Relaxed point defects in CuInTe2 (I-42d)

Each is one defect in a periodic cell, named by the atoms that it adds and removes. Nearby atoms may have rearranged, and its site needn't be the most stable one. Unless it was free, the lattice is the bulk crystal's, which may come from another functional.

One interstitial Cu atom (Cu13In12Te24, charge +1), relaxed in r2SCAN:
49
Lattice="3.1173 -9.352 -6.2396 3.1173 9.352 -6.2396 9.352 -3.1173 6.2396" pbc="T T T"
Cu 6.242 -3.144 -9.46
In 9.339 0.005 -9.365
Te 4.692 -4.459 -7.835
Te 7.746 -1.752 -7.832
Te 4.679 1.793 -7.805
Cu 3.129 -3.135 -6.258
Cu 9.316 -3.07 -6.257
In 6.232 -6.213 -6.235
In 6.223 0.014 -6.237
Cu 3.157 3.163 -6.218
Te 4.469 -7.783 -4.689
Te 8.006 -4.654 -4.697
Te 14.23 -4.606 -4.725
Te 4.47 -1.572 -4.704
Te 10.728 -1.57 -4.694
Te 8.047 1.541 -4.691
Te 4.671 4.66 -4.668
Cu 3.116 -0.011 -3.168
Cu 3.128 -6.225 -3.121
Cu 9.304 -6.226 -3.116
In 6.239 -3.115 -3.132
Cu 9.312 -0.09 -3.143
In 12.424 -3.11 -3.042
In 6.303 2.986 -3.028
Te 10.922 -11.116 -1.563
Te 7.779 -7.597 -1.552
Te 4.701 -4.895 -1.575
Te 1.578 -1.353 -1.586
Te 10.873 1.396 -1.57
Te 7.756 4.948 -1.604
Te 10.883 -4.918 -1.546
Te 7.777 -1.356 -1.538
Te 4.633 1.308 -1.541
In 3.207 -3.066 -0.063
In 9.369 -9.342 -0.006
Cu 6.259 -6.216 0.005
In 9.36 -3.107 0.005
Cu 0.057 0.026 -0.048
Cu 6.224 0.005 0.015
In 9.198 3.197 -0.002
Cu 11.624 2.246 0.794
Te 11.129 -1.533 1.549
Te 11.135 -7.797 1.555
Te 7.606 -4.674 1.558
Te 4.904 -1.552 1.584
Te 7.547 1.565 1.577
In 9.381 -6.222 3.092
Cu 6.275 -3.115 3.111
In 9.348 0.005 3.116
